Relaxed structures from a DFT study of an adlayer of CH3O on Si-terminated C54-TiSi2(111)

They can include metastable forms and reference structures, such as a clean host or a free molecule. Learned potentials proposed many of the starting structures, and made any amorphous part.

A slab (C17H51O17Si48Ti24), relaxed in rev-vdW-DF2 with the first 30 atoms held:
157
Lattice="11.8869 0 0 -3.2621 11.4608 0 0 0 25" pbc="T T F"
Si 0.07 2.651 6
Si 6.014 2.651 6
Si 2.945 6.471 6
Si 8.889 6.471 6
Si -0.123 10.292 6
Si 5.82 10.292 6
Si 3.042 1.896 6.934
Si 8.986 1.896 6.934
Si -0.026 5.716 6.934
Si 5.917 5.716 6.934
Si 2.849 9.536 6.934
Si 8.792 9.536 6.934
Ti 5.072 0.384 7.256
Ti 11.016 0.384 7.256
Ti 2.004 4.204 7.256
Ti 7.947 4.204 7.256
Ti -1.065 8.024 7.256
Ti 4.879 8.024 7.256
Ti -0.968 3.448 8.19
Ti 4.975 3.448 8.19
Ti 1.907 7.269 8.19
Ti 7.85 7.269 8.19
Ti -1.162 11.089 8.19
Ti 4.782 11.089 8.19
Si 1.062 1.936 8.512
Si 7.005 1.936 8.512
Si 3.937 5.757 8.512
Si 9.88 5.757 8.512
Si 0.868 9.577 8.512
Si 6.812 9.577 8.512
Si 3.959 1.191 9.426
Si 9.922 1.178 9.435
Si 0.936 5.029 9.405
Si 6.898 5.046 9.415
Si -2.125 8.846 9.422
Si 3.813 8.847 9.457
Si 8.841 3.45 9.649
Si 2.882 3.477 9.656
Si -0.175 7.248 9.668
Si 5.778 7.277 9.684
Si 2.706 11.103 9.73
Si 8.669 11.108 9.767
Si -0.249 10.302 10.509
Si 6.004 2.756 10.638
Si 2.862 6.518 10.63
Si 8.839 6.513 10.658
Si 5.745 10.335 10.73
Si 0.106 2.678 10.765
Ti -1.058 4.953 10.917
Ti 4.858 4.983 10.921
Ti 1.736 8.805 11.02
Ti 7.776 8.802 10.995
Ti 7.9 1.156 11.068
Ti 2.019 1.044 11.253
Si 3.934 2.698 11.85
Si 9.841 2.736 11.86
Ti 1.996 4.271 11.95
Ti 7.947 4.337 11.898
Ti -1.194 7.89 11.945
Ti 4.978 0.321 11.988
Ti 10.858 0.371 12.005
Si 0.91 6.544 12
Si 6.827 6.556 11.986
Ti 4.655 7.851 11.955
Si 3.665 10.198 12.219
Si -2.275 10.169 12.459
Si 0.142 9.998 12.973
Si 6.623 9.095 13.209
Si 6.93 2.054 13.363
O 5.136 1.931 13.459
O 6.979 3.76 13.631
H 4.995 4.327 13.584
O 6.83 10.752 13.598
Si 1.233 1.692 13.683
O 1.225 3.455 13.733
O 2.928 10.919 13.735
H 0.063 5.16 13.82
O -1.857 6.936 13.774
O 3.873 7.026 13.804
H 9.129 1.033 13.923
O 11.434 1.497 13.972
H -0.821 3.65 13.998
H 4.863 11.056 14.027
Si 2.775 5.691 14.081
Si 8.846 5.682 14.066
C 5.879 4.443 14.225
O -2.318 10.539 14.151
C 9.091 0.009 14.286
C 0.099 4.165 14.262
H 6.106 5.512 14.293
H 2.478 8.43 14.383
H 4.198 8.944 14.423
C 3.501 8.142 14.631
O 0.439 9.801 14.639
C 4.405 1.881 14.704
H 3.707 2.722 14.705
H -0.34 7.965 14.728
O 6.234 8.503 14.73
H 3.875 0.93 14.755
O 7.267 1.621 14.944
H 8.585 8.865 14.905
O 1.585 6.463 15.011
C -1.134 7.263 14.982
H 5.695 4.018 15.213
O 9.508 4.57 15.195
O 7.978 6.575 15.219
C 8.896 9.881 15.194
C 2.899 10.738 15.158
O 1.747 1.349 15.261
C 10.973 1.727 15.32
H 9.971 2.161 15.283
H 0.212 4.259 15.349
O 3.478 4.761 15.311
H -0.687 6.352 15.372
H 2.377 9.828 15.438
H 5.98 11.456 15.37
H 5.099 1.989 15.541
H 8.011 10.452 15.486
H 5.645 0.119 15.613
H 3.916 10.722 15.569
H -1.825 7.684 15.721
H 3.584 7.886 15.698
H -0.274 2.441 15.836
H 10.989 0.796 15.9
C 0.008 10.192 15.926
H -0.716 11.011 15.871
H 7.871 3.312 15.959
C 7.504 2.298 16.147
C 6.214 8.873 16.089
H -2.344 9.811 16.079
H 1.956 3.217 16.178
H 6.201 6.355 16.227
C 7.267 6.12 16.341
H 5.949 9.926 16.253
C 1.987 2.14 16.399
C 1.449 6.634 16.403
H -0.441 9.331 16.449
H 7.349 5.036 16.502
H 0.873 10.512 16.532
C 9.835 4.746 16.567
C 3.906 4.952 16.641
H 0.693 7.412 16.596
H 5.462 8.262 16.612
H 7.189 8.684 16.562
H 8.266 1.748 16.73
H -0.992 4.496 16.741
H 2.987 1.909 16.815
H 6.588 2.345 16.772
H 4.288 5.969 16.827
H 4.727 4.246 16.866
H 1.111 5.703 16.898
H 9.669 5.771 16.925
H 2.374 6.962 16.9
H 1.246 1.904 17.186
H 9.236 4.063 17.195
H 7.636 6.624 17.255
H 3.096 4.748 17.361

A slab (C17H51O17Si48Ti24), relaxed in rev-vdW-DF2 with the first 30 atoms held:
157
Lattice="11.8869 0 0 -3.2621 11.4608 0 0 0 25" pbc="T T F"
Si 0.07 2.651 6
Si 6.014 2.651 6
Si 2.945 6.471 6
Si 8.889 6.471 6
Si -0.123 10.292 6
Si 5.82 10.292 6
Si 3.042 1.896 6.934
Si 8.986 1.896 6.934
Si -0.026 5.716 6.934
Si 5.917 5.716 6.934
Si 2.849 9.536 6.934
Si 8.792 9.536 6.934
Ti 5.072 0.384 7.256
Ti 11.016 0.384 7.256
Ti 2.004 4.204 7.256
Ti 7.947 4.204 7.256
Ti -1.065 8.024 7.256
Ti 4.879 8.024 7.256
Ti -0.968 3.448 8.19
Ti 4.975 3.448 8.19
Ti 1.907 7.269 8.19
Ti 7.85 7.269 8.19
Ti -1.162 11.089 8.19
Ti 4.782 11.089 8.19
Si 1.062 1.936 8.512
Si 7.005 1.936 8.512
Si 3.937 5.757 8.512
Si 9.88 5.757 8.512
Si 0.868 9.577 8.512
Si 6.812 9.577 8.512
Si 3.978 1.203 9.41
Si 9.917 1.175 9.415
Si 0.927 5.038 9.402
Si 6.901 5.048 9.429
Si -2.158 8.842 9.437
Si 3.791 8.826 9.43
Si 2.875 3.482 9.659
Si 8.841 3.462 9.659
Si -0.183 7.271 9.692
Si 5.787 7.294 9.669
Si 2.702 11.118 9.691
Si 8.663 11.105 9.731
Si -0.22 10.348 10.534
Si 2.847 6.501 10.647
Si 0.089 2.717 10.728
Si 6.006 2.739 10.673
Si 8.852 6.526 10.693
Si 5.797 10.3 10.813
Ti -1.057 4.962 10.946
Ti 4.854 4.991 10.935
Ti 7.923 1.147 11.041
Ti 1.722 8.788 11.002
Ti 1.998 1.127 11.124
Ti 7.809 8.804 11.191
Si 3.911 2.718 11.842
Ti 4.923 0.325 11.943
Si 9.868 2.737 11.86
Ti 1.956 4.278 11.946
Ti 7.93 4.296 11.931
Ti 4.686 7.875 11.892
Si 3.652 10.211 11.948
Ti 10.946 0.352 11.988
Si 0.898 6.536 12.034
Si 6.831 6.53 11.991
Ti -1.178 7.932 11.961
Si -2.067 10.299 12.124
Si 0.143 9.995 13.11
H 8.96 0.509 13.502
Si 1.164 1.744 13.478
Si 6.938 1.796 13.464
O 3.229 10.957 13.505
O 5.163 1.727 13.579
O 3.996 6.855 13.576
H 5.338 10.25 13.648
O 11.3 1.754 13.697
O 7.038 3.521 13.665
H 5.081 4.205 13.717
O -1.746 6.816 13.745
O 1.344 3.442 13.783
O 7.317 10.754 13.757
Si 8.887 5.631 14.036
H 5.171 8.493 13.95
C 5.968 11.05 14.045
Si 2.756 5.812 14.124
Si 7.83 9.115 14.142
H -0.603 3.978 14.278
C 5.984 4.205 14.339
H 0.6 5.244 14.404
H 6.297 5.235 14.516
C 4.843 7.563 14.464
H 2.553 9.255 14.493
C 0.426 4.18 14.58
H -0.167 7.798 14.637
H 5.735 6.982 14.691
C 3.041 10.216 14.711
H 3.78 0.77 14.786
C 4.438 1.64 14.83
O 0.191 10.111 14.793
H 9.677 1.972 14.928
H 3.861 2.565 14.94
C -1 7.154 14.93
O -2.629 9.474 14.943
O 1.563 1.091 14.97
C 10.733 1.712 15.021
O 7.313 1.358 15.058
O 7.975 6.619 15.105
H 5.785 11.2 15.11
O 9.484 4.541 15.207
O 2.036 6.939 15.206
H 4.013 10.046 15.19
H 5.782 3.706 15.29
O 3.404 4.746 15.28
H -0.601 6.242 15.372
H 4.298 7.876 15.363
O 6.735 8.935 15.438
H 2.436 10.823 15.383
H 10.871 0.721 15.461
H 0.591 3.955 15.642
H -1.654 7.669 15.641
H 5.149 1.533 15.658
H -0.674 2.446 15.668
H 7.898 3.145 15.949
H 2.14 2.746 16.116
C 0.489 9.734 16.104
C 1.819 1.698 16.218
C 7.582 2.126 16.207
H 1.428 9.169 16.169
C -2.622 10.041 16.24
H -1.715 10.637 16.346
C 7.463 6.343 16.392
H 8.413 10.712 16.416
C 1.615 6.689 16.534
H 6.439 6.734 16.477
H -0.308 9.114 16.538
C 9.864 4.685 16.568
C 3.93 4.954 16.583
H 7.43 5.264 16.606
H 2.627 1.147 16.73
H -1.004 4.294 16.716
H 4.829 4.334 16.721
H 1.465 5.618 16.737
H 0.664 7.199 16.731
C 6.365 9.372 16.715
H 0.59 10.639 16.735
H 8.391 1.641 16.785
H 4.213 6.001 16.772
H 6.352 10.474 16.819
H 0.926 1.654 16.869
H 6.691 2.173 16.866
H 9.854 5.726 16.919
H 5.34 9.015 16.939
H 9.249 9.251 17.017
H 9.192 4.1 17.219
H 8.071 6.837 17.171
H 2.353 7.075 17.261
H 3.202 4.648 17.354
H 7.033 8.974 17.5

A slab (C17H51O17Si48Ti24), relaxed in rev-vdW-DF2 with the first 30 atoms held:
157
Lattice="11.8869 0 0 -3.2621 11.4608 0 0 0 25" pbc="T T F"
Si 0.07 2.651 6
Si 6.014 2.651 6
Si 2.945 6.471 6
Si 8.889 6.471 6
Si -0.123 10.292 6
Si 5.82 10.292 6
Si 3.042 1.896 6.934
Si 8.986 1.896 6.934
Si -0.026 5.716 6.934
Si 5.917 5.716 6.934
Si 2.849 9.536 6.934
Si 8.792 9.536 6.934
Ti 5.072 0.384 7.256
Ti 11.016 0.384 7.256
Ti 2.004 4.204 7.256
Ti 7.947 4.204 7.256
Ti -1.065 8.024 7.256
Ti 4.879 8.024 7.256
Ti -0.968 3.448 8.19
Ti 4.975 3.448 8.19
Ti 1.907 7.269 8.19
Ti 7.85 7.269 8.19
Ti -1.162 11.089 8.19
Ti 4.782 11.089 8.19
Si 1.062 1.936 8.512
Si 7.005 1.936 8.512
Si 3.937 5.757 8.512
Si 9.88 5.757 8.512
Si 0.868 9.577 8.512
Si 6.812 9.577 8.512
Si 3.979 1.203 9.41
Si 9.918 1.176 9.415
Si 0.928 5.038 9.402
Si 6.901 5.048 9.43
Si -2.157 8.842 9.437
Si 3.792 8.825 9.43
Si 2.876 3.481 9.66
Si 8.841 3.462 9.66
Si -0.183 7.271 9.692
Si 5.787 7.293 9.669
Si 2.702 11.118 9.691
Si 8.663 11.106 9.731
Si -0.22 10.348 10.534
Si 2.847 6.501 10.647
Si 0.089 2.717 10.729
Si 6.007 2.739 10.673
Si 8.852 6.526 10.694
Si 5.798 10.299 10.812
Ti -1.057 4.962 10.946
Ti 4.854 4.991 10.935
Ti 7.924 1.147 11.041
Ti 1.722 8.788 11.002
Ti 1.999 1.127 11.124
Ti 7.809 8.804 11.191
Si 3.913 2.719 11.844
Ti 4.925 0.325 11.943
Si 9.868 2.736 11.86
Ti 1.957 4.278 11.946
Ti 7.931 4.296 11.932
Ti 4.686 7.874 11.893
Si 3.653 10.211 11.947
Ti 10.947 0.352 11.988
Si 0.899 6.535 12.035
Si 6.832 6.53 11.992
Ti -1.177 7.933 11.96
Si -2.067 10.299 12.124
Si 0.142 9.997 13.11
H 8.961 0.506 13.501
Si 1.167 1.743 13.478
Si 6.94 1.795 13.464
O 3.23 10.956 13.504
O 5.166 1.727 13.581
O 3.997 6.856 13.578
H 5.339 10.247 13.646
O 11.303 1.752 13.697
O 7.042 3.519 13.666
H 5.085 4.202 13.728
O -1.745 6.819 13.744
O 1.346 3.442 13.782
O 7.318 10.752 13.757
Si 8.889 5.633 14.036
H 5.176 8.489 13.956
C 5.969 11.048 14.044
Si 2.756 5.812 14.125
Si 7.833 9.115 14.145
H -0.602 3.973 14.277
C 5.992 4.203 14.345
H 0.598 5.242 14.403
H 6.303 5.233 14.519
C 4.844 7.561 14.468
H 2.551 9.253 14.489
C 0.426 4.178 14.579
H -0.167 7.802 14.633
H 5.734 6.977 14.696
C 3.041 10.214 14.709
H 3.78 0.773 14.787
C 4.442 1.639 14.833
O 0.192 10.112 14.793
H 9.679 1.969 14.927
H 3.87 2.567 14.947
C -0.997 7.157 14.927
O -2.628 9.476 14.946
O 1.566 1.092 14.971
C 10.735 1.71 15.02
O 7.316 1.356 15.058
O 7.978 6.62 15.107
H 5.784 11.197 15.109
O 9.489 4.544 15.207
O 2.035 6.937 15.208
H 4.013 10.041 15.188
H 5.795 3.704 15.298
O 3.406 4.746 15.28
H -0.597 6.245 15.368
H 4.298 7.874 15.366
O 6.736 8.935 15.44
H 2.437 10.82 15.381
H 10.873 0.719 15.46
H 0.591 3.952 15.641
H -1.65 7.671 15.639
H 5.155 1.527 15.659
H -0.673 2.444 15.668
H 7.921 3.139 15.944
H 2.147 2.748 16.114
C 0.49 9.733 16.103
C 1.822 1.701 16.218
C 7.593 2.124 16.205
H 1.427 9.165 16.167
C -2.621 10.043 16.244
C 7.468 6.345 16.395
H -1.715 10.639 16.35
H 8.413 10.713 16.421
C 1.614 6.686 16.536
H 6.444 6.735 16.481
H -0.31 9.114 16.537
C 9.87 4.689 16.568
C 3.931 4.955 16.584
H 7.436 5.265 16.61
H 2.629 1.149 16.732
H -0.998 4.298 16.715
H 4.831 4.336 16.721
H 1.464 5.615 16.738
H 0.662 7.196 16.732
C 6.367 9.371 16.718
H 0.593 10.637 16.735
H 8.397 1.632 16.784
H 4.214 6.003 16.771
H 6.354 10.474 16.821
H 0.929 1.661 16.869
H 6.702 2.183 16.863
H 9.861 5.731 16.918
H 5.342 9.014 16.942
H 9.251 9.253 17.021
H 9.199 4.104 17.22
H 8.077 6.84 17.173
H 2.351 7.072 17.263
H 3.204 4.65 17.355
H 7.035 8.974 17.502

A slab (C17H51O17Si48Ti24), relaxed in rev-vdW-DF2 with the first 30 atoms held:
157
Lattice="11.8869 0 0 -3.2621 11.4608 0 0 0 25" pbc="T T F"
Si 0.07 2.651 6
Si 6.014 2.651 6
Si 2.945 6.471 6
Si 8.889 6.471 6
Si -0.123 10.292 6
Si 5.82 10.292 6
Si 3.042 1.896 6.934
Si 8.986 1.896 6.934
Si -0.026 5.716 6.934
Si 5.917 5.716 6.934
Si 2.849 9.536 6.934
Si 8.792 9.536 6.934
Ti 5.072 0.384 7.256
Ti 11.016 0.384 7.256
Ti 2.004 4.204 7.256
Ti 7.947 4.204 7.256
Ti -1.065 8.024 7.256
Ti 4.879 8.024 7.256
Ti -0.968 3.448 8.19
Ti 4.975 3.448 8.19
Ti 1.907 7.269 8.19
Ti 7.85 7.269 8.19
Ti -1.162 11.089 8.19
Ti 4.782 11.089 8.19
Si 1.062 1.936 8.512
Si 7.005 1.936 8.512
Si 3.937 5.757 8.512
Si 9.88 5.757 8.512
Si 0.868 9.577 8.512
Si 6.812 9.577 8.512
Si 3.979 1.203 9.41
Si 9.917 1.175 9.415
Si 0.927 5.038 9.402
Si 6.901 5.048 9.43
Si -2.158 8.842 9.437
Si 3.792 8.826 9.43
Si 2.875 3.481 9.659
Si 8.841 3.462 9.66
Si -0.183 7.271 9.692
Si 5.786 7.293 9.669
Si 2.702 11.118 9.691
Si 8.663 11.106 9.731
Si -0.221 10.348 10.534
Si 2.846 6.501 10.646
Si 0.088 2.716 10.728
Si 6.006 2.739 10.673
Si 8.851 6.526 10.693
Si 5.796 10.3 10.812
Ti -1.058 4.962 10.946
Ti 4.854 4.991 10.935
Ti 7.923 1.147 11.041
Ti 1.721 8.788 11.002
Ti 1.998 1.127 11.125
Ti 7.808 8.804 11.19
Si 3.912 2.719 11.844
Ti 4.923 0.325 11.943
Si 9.867 2.736 11.86
Ti 1.955 4.278 11.945
Ti 7.93 4.296 11.932
Ti 4.685 7.875 11.893
Si 3.652 10.211 11.948
Ti 10.945 0.351 11.988
Si 0.897 6.536 12.034
Si 6.832 6.53 11.991
Ti -1.179 7.933 11.961
Si -2.069 10.299 12.124
Si 0.14 10 13.11
H 8.957 0.507 13.503
Si 1.163 1.744 13.478
Si 6.937 1.797 13.465
O 3.226 10.957 13.504
O 5.163 1.728 13.581
O 3.995 6.854 13.576
H 5.335 10.249 13.648
O 11.299 1.752 13.696
O 7.039 3.521 13.666
H 5.081 4.202 13.727
O -1.748 6.819 13.745
O 1.342 3.443 13.781
O 7.314 10.753 13.757
Si 8.886 5.633 14.037
H 5.17 8.491 13.956
C 5.965 11.049 14.045
Si 2.752 5.813 14.123
Si 7.829 9.116 14.145
H -0.608 3.975 14.273
C 5.988 4.205 14.344
H 0.592 5.244 14.399
H 6.299 5.236 14.516
C 4.839 7.561 14.466
H 2.545 9.255 14.49
C 0.421 4.179 14.576
H -0.172 7.805 14.635
H 5.731 6.98 14.695
C 3.037 10.215 14.71
H 3.777 0.774 14.787
C 4.438 1.641 14.832
O 0.187 10.113 14.793
H 9.675 1.969 14.925
H 3.865 2.568 14.944
C -1.001 7.159 14.928
O -2.633 9.477 14.948
O 1.561 1.093 14.971
C 10.731 1.711 15.019
O 7.312 1.357 15.058
O 7.974 6.62 15.107
H 5.782 11.197 15.111
O 9.486 4.545 15.209
O 2.032 6.94 15.204
H 4.008 10.041 15.188
H 5.792 3.708 15.298
O 3.399 4.746 15.278
H -0.599 6.247 15.37
H 4.292 7.872 15.365
O 6.731 8.936 15.44
H 2.433 10.823 15.382
H 10.87 0.721 15.459
H 0.584 3.955 15.638
H -1.656 7.671 15.641
H 5.15 1.53 15.658
H -0.678 2.447 15.666
H 7.915 3.141 15.945
H 2.139 2.751 16.113
C 0.482 9.741 16.106
C 1.816 1.703 16.217
C 7.588 2.126 16.205
H 1.422 9.176 16.174
C -2.629 10.044 16.245
C 7.462 6.343 16.394
H -1.725 10.643 16.352
H 8.403 10.712 16.421
C 1.612 6.691 16.533
H 6.437 6.732 16.478
H -0.316 9.121 16.54
C 9.866 4.69 16.569
C 3.923 4.95 16.583
H 7.431 5.264 16.608
H 2.623 1.153 16.733
H -1.002 4.3 16.718
H 4.816 4.322 16.722
H 1.456 5.621 16.735
H 0.663 7.207 16.731
C 6.361 9.367 16.719
H 0.581 10.648 16.734
H 8.393 1.634 16.784
H 4.216 5.996 16.771
H 6.34 10.47 16.823
H 0.922 1.662 16.868
H 6.698 2.183 16.864
H 9.855 5.732 16.919
H 5.338 9.004 16.943
H 9.245 9.254 17.022
H 9.195 4.104 17.221
H 8.068 6.838 17.173
H 2.353 7.073 17.259
H 3.191 4.652 17.352
H 7.032 8.973 17.502

A slab (C18H54O18Si48Ti24), relaxed in rev-vdW-DF2 with the first 30 atoms held:
162
Lattice="11.8869 0 0 -3.2621 11.4608 0 0 0 25" pbc="T T F"
Si 0.07 2.651 6
Si 6.014 2.651 6
Si 2.945 6.471 6
Si 8.889 6.471 6
Si -0.123 10.292 6
Si 5.82 10.292 6
Si 3.042 1.896 6.934
Si 8.986 1.896 6.934
Si -0.026 5.716 6.934
Si 5.917 5.716 6.934
Si 2.849 9.536 6.934
Si 8.792 9.536 6.934
Ti 5.072 0.384 7.256
Ti 11.016 0.384 7.256
Ti 2.004 4.204 7.256
Ti 7.947 4.204 7.256
Ti -1.065 8.024 7.256
Ti 4.879 8.024 7.256
Ti -0.968 3.448 8.19
Ti 4.975 3.448 8.19
Ti 1.907 7.269 8.19
Ti 7.85 7.269 8.19
Ti -1.162 11.089 8.19
Ti 4.782 11.089 8.19
Si 1.062 1.936 8.512
Si 7.005 1.936 8.512
Si 3.937 5.757 8.512
Si 9.88 5.757 8.512
Si 0.868 9.577 8.512
Si 6.812 9.577 8.512
Si 3.99 1.232 9.384
Si 0.879 4.961 9.428
Si 6.871 5.05 9.447
Si -2.163 8.878 9.43
Si 3.831 8.872 9.377
Si 9.899 1.197 9.455
Si -0.244 7.35 9.622
Si 2.88 3.488 9.721
Si 8.846 3.471 9.685
Si 5.793 7.315 9.746
Si 2.695 11.114 9.676
Si 8.676 11.097 9.716
Si 5.867 2.735 10.519
Si -0.062 2.532 10.617
Si 2.997 6.545 10.585
Si -0.115 10.368 10.625
Si 8.887 6.551 10.744
Si 5.66 10.37 10.659
Ti 1.853 8.805 10.923
Ti 2.034 1.175 10.98
Ti 7.801 1.197 11.076
Ti -1.017 4.866 11.115
Ti 7.767 8.941 11.121
Ti 4.981 5.049 11.312
Si 0.904 6.554 11.628
Ti 4.954 0.43 11.899
Ti 7.878 4.179 11.939
Ti 10.988 0.295 11.965
Si 9.787 2.525 12.029
Ti 1.649 4 12.005
Ti -1.142 8.017 11.963
Si 3.912 2.723 12.061
Ti 4.697 7.83 12.107
Si 7.004 6.661 12.164
Si 3.714 10.299 12.166
Si -1.866 10.392 12.178
O -0.121 4.39 12.947
O 7.337 10.03 12.892
Si 6.102 2.641 13.053
O 4.398 6.067 13.067
Si 0.871 9.339 13.191
H 2.781 4.899 13.594
O 1.123 10.957 13.714
O 1.563 2.524 13.852
C 3.3 5.834 13.914
H 2.588 6.674 13.916
O 8.534 4.736 13.961
H 0.291 6.135 14.015
O 9.745 7.243 13.976
Si 0.235 1.419 14.149
Si 8.255 6.391 14.067
C -0.038 5.09 14.177
H 8.851 9.434 14.157
C 7.765 9.586 14.17
O 4.797 8.471 14.303
H 7.248 8.647 14.406
Si 4.28 10.082 14.407
H 8.769 1.45 14.489
O 1.147 8.322 14.474
H 3.473 2.755 14.616
H -1.018 5.121 14.66
O 5.977 2.624 14.757
H 9.74 3.275 14.783
H 2.98 0.375 14.93
H 0.665 4.595 14.857
H 7.504 10.324 14.93
C 4.006 0.023 15.006
O 1.009 0.202 15.046
C 2.435 2.801 14.97
H 3.613 5.622 14.956
H -1.084 8.701 14.981
C 8.919 3.927 15.088
H 5.984 4.691 15.106
O 5.52 10.937 15.078
C -1.682 7.819 15.224
H 4.707 0.827 15.258
O 11.242 2.18 15.348
H 5.453 6.778 15.291
C 8.54 0.85 15.379
H 8.062 3.33 15.409
H 2.239 3.796 15.397
C 5.023 7.748 15.539
C 5.719 3.741 15.601
O 7.699 6.639 15.585
O 3.129 10.153 15.594
H 7.494 1.041 15.665
H 2.304 2.066 15.771
H -1.077 7.085 15.772
H 9.354 8.126 15.841
H 0.812 10.686 15.754
H 4.659 3.793 15.898
H 9.256 4.565 15.917
C 1.263 8.058 15.863
H 0.96 7.021 16.063
H 4.078 7.6 16.077
H 9.21 1.148 16.196
H 2.302 8.169 16.177
H 5.728 8.312 16.168
C -2.455 11.293 16.396
H 6.308 3.637 16.527
H 0.643 8.738 16.472
H -2.304 10.206 16.495
C -0.365 2.713 16.638
H -0.393 3.814 16.609
H 11.676 0.07 16.747
H 0.619 2.429 17.035
C 7.864 6.406 16.972
C 3.33 10.451 16.971
H 1.53 0.339 17.064
H 4.397 10.556 17.222
H 2.81 11.391 17.224
H 10.747 2.364 17.344
H 7.331 5.49 17.272
H 8.925 6.313 17.255
H 7.429 7.256 17.523
H 2.903 9.64 17.583
Si 2.817 5.041 17.892
O 1.185 5.529 17.857
H 4.533 2.542 18.093
O 2.621 3.389 18.272
H 4.503 7.278 18.742
C 3.673 2.595 18.79
H -0.65 5.794 18.758
H 3.295 1.57 18.941
C 0.316 5.304 18.967
H 0.142 4.226 19.13
O 3.432 5.593 19.385
C 3.833 6.938 19.556
H 2.966 7.625 19.589
H 4.038 2.983 19.755
H 0.732 5.727 19.897
H 4.377 7.026 20.509

A slab (C18H54O18Si48Ti24), relaxed in rev-vdW-DF2 with the first 30 atoms held:
162
Lattice="11.8869 0 0 -3.2621 11.4608 0 0 0 25" pbc="T T F"
Si 0.07 2.651 6
Si 6.014 2.651 6
Si 2.945 6.471 6
Si 8.889 6.471 6
Si -0.123 10.292 6
Si 5.82 10.292 6
Si 3.042 1.896 6.934
Si 8.986 1.896 6.934
Si -0.026 5.716 6.934
Si 5.917 5.716 6.934
Si 2.849 9.536 6.934
Si 8.792 9.536 6.934
Ti 5.072 0.384 7.256
Ti 11.016 0.384 7.256
Ti 2.004 4.204 7.256
Ti 7.947 4.204 7.256
Ti -1.065 8.024 7.256
Ti 4.879 8.024 7.256
Ti -0.968 3.448 8.19
Ti 4.975 3.448 8.19
Ti 1.907 7.269 8.19
Ti 7.85 7.269 8.19
Ti -1.162 11.089 8.19
Ti 4.782 11.089 8.19
Si 1.062 1.936 8.512
Si 7.005 1.936 8.512
Si 3.937 5.757 8.512
Si 9.88 5.757 8.512
Si 0.868 9.577 8.512
Si 6.812 9.577 8.512
Si 9.911 1.202 9.435
Si 3.944 1.252 9.37
Si 0.908 5.017 9.427
Si 6.856 5.064 9.382
Si -2.152 8.844 9.414
Si 3.81 8.871 9.417
Si 2.886 3.527 9.705
Si 8.836 3.489 9.704
Si -0.171 7.311 9.664
Si 5.775 7.31 9.692
Si 8.645 11.082 9.717
Si 2.673 11.155 9.698
Si 5.942 2.734 10.531
Si -0.061 2.586 10.602
Si 8.94 6.503 10.617
Si -0.123 10.406 10.601
Si 2.899 6.539 10.669
Si 5.68 10.31 10.712
Ti 2.003 1.19 11.04
Ti 1.821 8.87 11.002
Ti 7.9 1.219 11.059
Ti -0.931 4.918 11.124
Ti 4.915 5.014 11.053
Ti 7.784 8.824 11.07
Ti 10.761 0.314 11.913
Si 6.852 6.528 11.912
Ti -1.206 7.958 11.929
Ti 4.715 8.029 11.934
Si 3.966 2.765 11.973
Ti 1.785 4.103 12.044
Si 9.949 2.649 12.122
Ti 7.943 4.228 12.144
Si 1.028 6.668 12.067
Si 3.678 10.347 12.111
Si -2.026 10.389 12.091
Ti 4.924 0.369 12.21
O 5.186 6.282 12.871
O 8.182 10.165 12.96
Si 6.027 2.733 13.136
O -0.095 4.3 13.098
Si 8.663 6.955 13.234
H -0.875 6.17 13.423
O 1.36 2.409 13.517
Si -0.142 9.892 13.579
O 9.208 0.164 13.875
C -0.822 5.199 13.929
H 3.177 1.562 14.016
O 8.132 4.168 14.003
H 10.041 4.824 14.004
O 2.58 4.925 14.04
O -0.313 8.198 14.041
O 5.04 0.245 14.072
Si -0.27 2.546 14.09
H 4.926 4.706 14.13
Si 4.828 10.372 14.09
H 1.753 0.529 14.231
H 9.2 2.187 14.243
C 5.299 5.722 14.186
O 5.546 8.859 14.179
C 2.136 1.534 14.348
Si 1.834 6.413 14.265
C 8.22 9.885 14.363
H 6.355 5.702 14.478
H 8.082 8.815 14.507
O 2.989 7.555 14.642
H 2.41 9.535 14.57
C 8.785 1.279 14.677
H 7.693 1.386 14.661
O 5.863 2.825 14.826
H -2.7 10.213 14.758
O 11.469 1.046 14.903
H 3.614 3.389 14.9
H -0.354 5.304 14.901
H 4.696 6.314 14.874
O 8.272 6.779 14.921
H 7.424 10.439 14.852
O -0.444 10.48 15.144
C 2.969 4.206 15.222
H -1.277 6.878 15.276
C -0.991 7.923 15.267
C 2.419 8.699 15.281
H 2.064 1.836 15.402
C 8.296 4.142 15.373
H 6.379 7.451 15.394
H -1.875 8.548 15.362
C 5.085 0.378 15.453
O 0.024 3.41 15.525
C 5.796 8.354 15.504
H 1.393 8.517 15.614
O 4.319 10.627 15.638
H 9.137 1.173 15.709
H 2.076 3.83 15.732
H 9.271 4.563 15.66
H 6.02 0.848 15.764
H 4.243 0.991 15.81
H 8.241 3.124 15.784
O 1.127 6.201 15.789
H 7.528 4.739 15.879
H 3.529 4.867 15.896
H 4.854 8.135 16.025
H 1.773 10.864 15.953
H -0.327 8.092 16.122
H 6.373 9.079 16.095
C 5.665 3.184 16.162
H 3.017 8.958 16.161
C 11.655 0.795 16.277
H 5.642 4.279 16.296
C 8.415 7.009 16.296
H 8.55 11.178 16.433
H 4.712 2.781 16.549
H 8.457 8.086 16.542
C -0.573 10.47 16.538
H 0.637 1.324 16.7
H 9.319 6.529 16.712
H 6.47 2.783 16.804
C -0.578 3.689 16.757
H -0.805 4.77 16.836
H 7.549 6.585 16.839
H 2.675 0.045 16.918
H 10.768 1.082 16.87
H 10.374 3.132 16.93
H -1.512 9.982 16.855
H 2.748 6.756 17.01
H 0.262 9.943 17.038
C 4.72 10.88 16.954
C 1.703 6.402 17.062
H 5.816 10.911 17.077
H 7.57 0.388 17.295
H 0.124 3.437 17.574
H 1.688 5.453 17.626
H 1.115 7.149 17.628
H 4.324 10.09 17.62
